Relaxed surfaces of Ba4Y2Cu6NiO15 (Amm2)

Miller indices refer to the conventional cell with roughly a = 3.9 Å, b = 3.9 Å, c = 50.9 Å. A slab's termination, or an adsorbate's site, needn't be the most stable one. Unless it was free, the lattice is the bulk crystal's, which may come from another functional.

A (001) slab with O2H added as an adsorbate (Ba16Cu24HNi4O62Y8, net moment 2 μB), relaxed in r2SCAN with the first 52 atoms held:
115
Lattice="5.4269 5.4519 0 -5.4771 5.4519 0 0 0 38.8354" pbc="T T F"
Ba 0 0 6.828
Ba -2.739 2.726 6.828
O -0.013 2.725 6.827
Ba 2.713 2.726 6.828
O -2.752 5.451 6.827
Ba -0.025 5.452 6.828
O 2.7 5.451 6.827
O -0.038 8.177 6.827
O 1.357 1.363 8.716
Cu -0.013 2.725 8.748
O -1.382 4.089 8.716
O 4.07 4.089 8.716
Cu -2.752 5.451 8.748
Cu 2.7 5.451 8.748
O 1.332 6.815 8.716
Cu -0.038 8.177 8.748
O -0.013 2.725 10.614
O -2.752 5.451 10.614
O 2.7 5.451 10.614
O -0.038 8.177 10.614
Ba 2.713 2.725 10.869
Ba -0.026 5.451 10.869
Ba 5.426 5.451 10.869
Ba 2.688 8.177 10.869
Cu -0.013 2.725 12.876
Cu -2.752 5.451 12.876
Cu 2.7 5.451 12.876
Cu -0.038 8.177 12.876
O -1.37 1.362 13.14
O -4.108 4.088 13.14
O 1.344 4.088 13.14
O -1.395 6.814 13.14
O 1.356 1.362 13.168
O -1.382 4.088 13.168
O 4.07 4.088 13.168
O 1.331 6.814 13.168
Y 0 0 14.539
Y -2.739 2.726 14.539
Y 2.713 2.726 14.539
Y -0.025 5.452 14.539
O -1.368 1.364 15.971
O 1.358 1.364 16.004
O -4.107 4.09 15.971
O -1.381 4.09 16.004
O 1.345 4.09 15.971
O 4.071 4.09 16.004
O -1.393 6.816 15.971
O 1.333 6.816 16.004
Ni -0.012 2.727 16.357
Ni -2.75 5.453 16.357
Ni 2.702 5.453 16.357
Ni -0.037 8.179 16.357
Ba 0.001 0.001 18.219
Ba -2.737 2.727 18.221
Ba 2.714 2.727 18.219
Ba -0.024 5.453 18.221
O -0.012 2.727 18.326
O -2.75 5.452 18.326
O 2.702 5.454 18.325
O -0.036 8.179 18.325
Cu -0.009 2.724 20.212
Cu -2.752 5.454 20.212
Cu 2.704 5.45 20.21
Cu -0.038 8.18 20.21
O -1.366 1.36 20.368
O -4.109 4.091 20.369
O 1.347 4.089 20.366
O -1.393 6.817 20.367
O -0.004 2.718 22.103
O 2.711 5.445 22.1
O -2.756 5.457 22.103
O -0.041 8.185 22.1
Cu -1.352 1.348 22.244
Cu -4.119 4.102 22.245
Cu 1.352 4.082 22.243
Cu -1.397 6.819 22.243
O -1.342 1.337 24.061
O -4.129 4.111 24.061
O 1.352 4.079 24.058
O -1.399 6.818 24.059
Ba -1.388 4.077 24.366
Ba -4.115 6.815 24.36
Ba 1.344 6.822 24.361
Ba -1.406 9.538 24.362
Cu 1.34 4.092 26.312
Cu -1.386 6.806 26.311
Cu -1.36 1.355 26.383
Cu -4.111 4.093 26.383
O -2.726 2.734 26.495
O 0.009 2.706 26.545
O -0.032 5.44 26.504
O 2.702 5.449 26.524
O -2.766 5.469 26.545
O -0.036 8.174 26.524
O -2.751 8.186 26.582
O -0.057 10.892 26.801
Y 1.329 6.808 28.046
Y -1.366 4.102 28.066
Y -4.069 6.86 28.056
Y -1.467 9.475 28.054
O 2.735 5.442 29.321
O -0.008 5.465 29.335
O -0.044 8.205 29.321
O 2.688 8.168 29.3
O -0.003 2.733 29.358
O -2.737 5.458 29.358
O -2.769 8.167 29.404
Cu 1.351 4.103 29.638
Cu -1.376 6.817 29.637
Cu -1.419 1.416 29.674
Cu -4.048 4.03 29.693
O 0.105 0.107 29.845
H 0.577 0.591 30.536
O -3.828 3.99 32.3
O -4.048 5.044 32.848

A (001) slab with H added as an adsorbate (Ba16Cu24HNi4O60Y8, net moment 0.1 μB), relaxed in r2SCAN with the first 52 atoms held:
113
Lattice="5.4269 5.4519 0 -5.4771 5.4519 0 0 0 38.8354" pbc="T T F"
Ba 0 0 6.828
Ba -2.739 2.726 6.828
O -0.013 2.725 6.827
Ba 2.713 2.726 6.828
O -2.752 5.451 6.827
Ba -0.025 5.452 6.828
O 2.7 5.451 6.827
O -0.038 8.177 6.827
O 1.357 1.363 8.716
Cu -0.013 2.725 8.748
O -1.382 4.089 8.716
O 4.07 4.089 8.716
Cu -2.752 5.451 8.748
Cu 2.7 5.451 8.748
O 1.332 6.815 8.716
Cu -0.038 8.177 8.748
O -0.013 2.725 10.614
O -2.752 5.451 10.614
O 2.7 5.451 10.614
O -0.038 8.177 10.614
Ba 2.713 2.725 10.869
Ba -0.026 5.451 10.869
Ba 5.426 5.451 10.869
Ba 2.688 8.177 10.869
Cu -0.013 2.725 12.876
Cu -2.752 5.451 12.876
Cu 2.7 5.451 12.876
Cu -0.038 8.177 12.876
O -1.37 1.362 13.14
O -4.108 4.088 13.14
O 1.344 4.088 13.14
O -1.395 6.814 13.14
O 1.356 1.362 13.168
O -1.382 4.088 13.168
O 4.07 4.088 13.168
O 1.331 6.814 13.168
Y 0 0 14.539
Y -2.739 2.726 14.539
Y 2.713 2.726 14.539
Y -0.025 5.452 14.539
O -1.368 1.364 15.971
O 1.358 1.364 16.004
O -4.107 4.09 15.971
O -1.381 4.09 16.004
O 1.345 4.09 15.971
O 4.071 4.09 16.004
O -1.393 6.816 15.971
O 1.333 6.816 16.004
Ni -0.012 2.727 16.357
Ni -2.75 5.453 16.357
Ni 2.702 5.453 16.357
Ni -0.037 8.179 16.357
Ba 0.002 0.001 18.22
Ba -2.737 2.727 18.22
Ba 2.714 2.727 18.22
Ba -0.024 5.452 18.22
O -0.011 2.727 18.327
O -2.75 5.453 18.325
O 2.702 5.453 18.324
O -0.037 8.179 18.326
Cu -0.011 2.727 20.215
Cu -2.749 5.452 20.21
Cu 2.702 5.453 20.207
Cu -0.035 8.178 20.211
O -1.368 1.364 20.368
O -4.105 4.088 20.367
O 1.345 4.089 20.368
O -1.391 6.814 20.367
O -0.011 2.726 22.109
O -2.747 5.451 22.1
O 2.702 5.453 22.096
O -0.034 8.176 22.103
Cu -4.101 4.086 22.243
Cu 1.348 4.093 22.244
Cu -1.39 6.81 22.243
Cu 4.056 6.813 22.244
O 1.362 4.105 24.06
O -1.385 6.813 24.058
O 4.043 6.797 24.06
O 1.321 9.532 24.058
Ba -1.402 9.537 24.348
Ba 1.35 1.371 24.361
Ba -1.366 4.075 24.37
Ba 1.334 6.814 24.353
Cu -4.096 4.093 26.303
Cu -1.396 6.805 26.303
Cu 1.355 4.094 26.383
Cu 4.055 6.806 26.383
O -0.018 2.733 26.52
O -2.74 5.443 26.529
O -0.003 5.468 26.52
O -2.756 8.178 26.494
O 2.674 8.157 26.52
O -0.048 10.898 26.494
O -0.041 8.183 26.588
O 2.714 5.441 26.826
Y -4.115 6.811 28.048
Y -1.334 9.47 28.038
Y -1.393 4.102 28.068
Y 1.285 6.864 28.053
O -0.006 2.721 29.307
O 2.723 2.761 29.311
O 5.394 5.444 29.31
O -2.766 5.469 29.338
O -2.746 2.737 29.351
O -0.034 5.461 29.351
O -0.027 8.169 29.4
Cu -4.113 4.106 29.634
Cu -1.41 6.822 29.634
Cu -1.32 1.416 29.677
Cu 1.294 4.042 29.677
O 2.59 5.565 29.872
H 2.099 6.053 30.549

A (001) slab with S added as an adsorbate (Ba16Cu24Ni4O60SY8, net moment 0.6 μB), relaxed in r2SCAN with the first 52 atoms held:
113
Lattice="5.4269 5.4519 0 -5.4771 5.4519 0 0 0 38.8354" pbc="T T F"
Ba 0 0 6.828
Ba -2.739 2.726 6.828
O -0.013 2.725 6.827
Ba 2.713 2.726 6.828
O -2.752 5.451 6.827
Ba -0.025 5.452 6.828
O 2.7 5.451 6.827
O -0.038 8.177 6.827
O 1.357 1.363 8.716
Cu -0.013 2.725 8.748
O -1.382 4.089 8.716
O 4.07 4.089 8.716
Cu -2.752 5.451 8.748
Cu 2.7 5.451 8.748
O 1.332 6.815 8.716
Cu -0.038 8.177 8.748
O -0.013 2.725 10.614
O -2.752 5.451 10.614
O 2.7 5.451 10.614
O -0.038 8.177 10.614
Ba 2.713 2.725 10.869
Ba -0.026 5.451 10.869
Ba 5.426 5.451 10.869
Ba 2.688 8.177 10.869
Cu -0.013 2.725 12.876
Cu -2.752 5.451 12.876
Cu 2.7 5.451 12.876
Cu -0.038 8.177 12.876
O -1.37 1.362 13.14
O -4.108 4.088 13.14
O 1.344 4.088 13.14
O -1.395 6.814 13.14
O 1.356 1.362 13.168
O -1.382 4.088 13.168
O 4.07 4.088 13.168
O 1.331 6.814 13.168
Y 0 0 14.539
Y -2.739 2.726 14.539
Y 2.713 2.726 14.539
Y -0.025 5.452 14.539
O -1.368 1.364 15.971
O 1.358 1.364 16.004
O -4.107 4.09 15.971
O -1.381 4.09 16.004
O 1.345 4.09 15.971
O 4.071 4.09 16.004
O -1.393 6.816 15.971
O 1.333 6.816 16.004
Ni -0.012 2.727 16.357
Ni -2.75 5.453 16.357
Ni 2.702 5.453 16.357
Ni -0.037 8.179 16.357
Ba 0 0.001 18.219
Ba -2.739 2.727 18.218
Ba 2.714 2.728 18.218
Ba -0.025 5.454 18.218
O -0.012 2.727 18.326
O -2.751 5.453 18.325
O 2.701 5.452 18.323
O -0.038 8.179 18.328
Cu -0.014 2.729 20.214
Cu -2.755 5.456 20.209
Cu 2.699 5.455 20.208
Cu -0.04 8.181 20.218
O -1.374 1.368 20.36
O -4.111 4.092 20.366
O 1.341 4.095 20.364
O -1.398 6.819 20.368
O -0.015 2.729 22.114
O -2.765 5.467 22.103
O 2.696 5.459 22.102
O -0.047 8.186 22.119
Cu -4.114 4.098 22.24
Cu 1.344 4.095 22.237
Cu -1.413 6.83 22.241
Cu 4.044 6.824 22.233
O -4.11 4.117 24.066
O 1.351 4.084 24.063
O -1.441 6.833 24.069
O 4.046 6.824 24.055
Ba 1.342 1.376 24.272
Ba -1.383 4.109 24.326
Ba 4.068 4.091 24.336
Ba 1.299 6.828 24.329
Cu -4.102 4.094 26.348
Cu 1.349 4.112 26.343
Cu 4.028 6.827 26.259
Cu -1.413 6.827 26.432
O -2.737 2.745 26.503
O -0.033 2.747 26.536
O -0.036 5.469 26.529
O 2.702 5.463 26.538
O 5.408 5.456 26.523
O -0.046 8.185 26.569
O 2.698 2.743 26.748
O -2.766 5.462 26.787
Y 1.193 1.38 27.899
Y -1.324 4.059 28.02
Y 1.396 6.832 27.993
Y -1.355 9.592 28.031
O 0.004 0.042 29.347
O -2.731 2.8 29.331
O 0.064 5.373 29.337
O 2.713 5.411 29.345
O -0.009 2.713 29.351
O 0.038 8.283 29.365
Cu -1.383 1.378 29.612
Cu -4.137 4.139 29.67
Cu 1.319 4.072 29.661
O -2.825 5.594 29.722
O -2.838 8.074 29.682
Cu -0.484 6.814 30.373
S -2.599 6.849 30.644
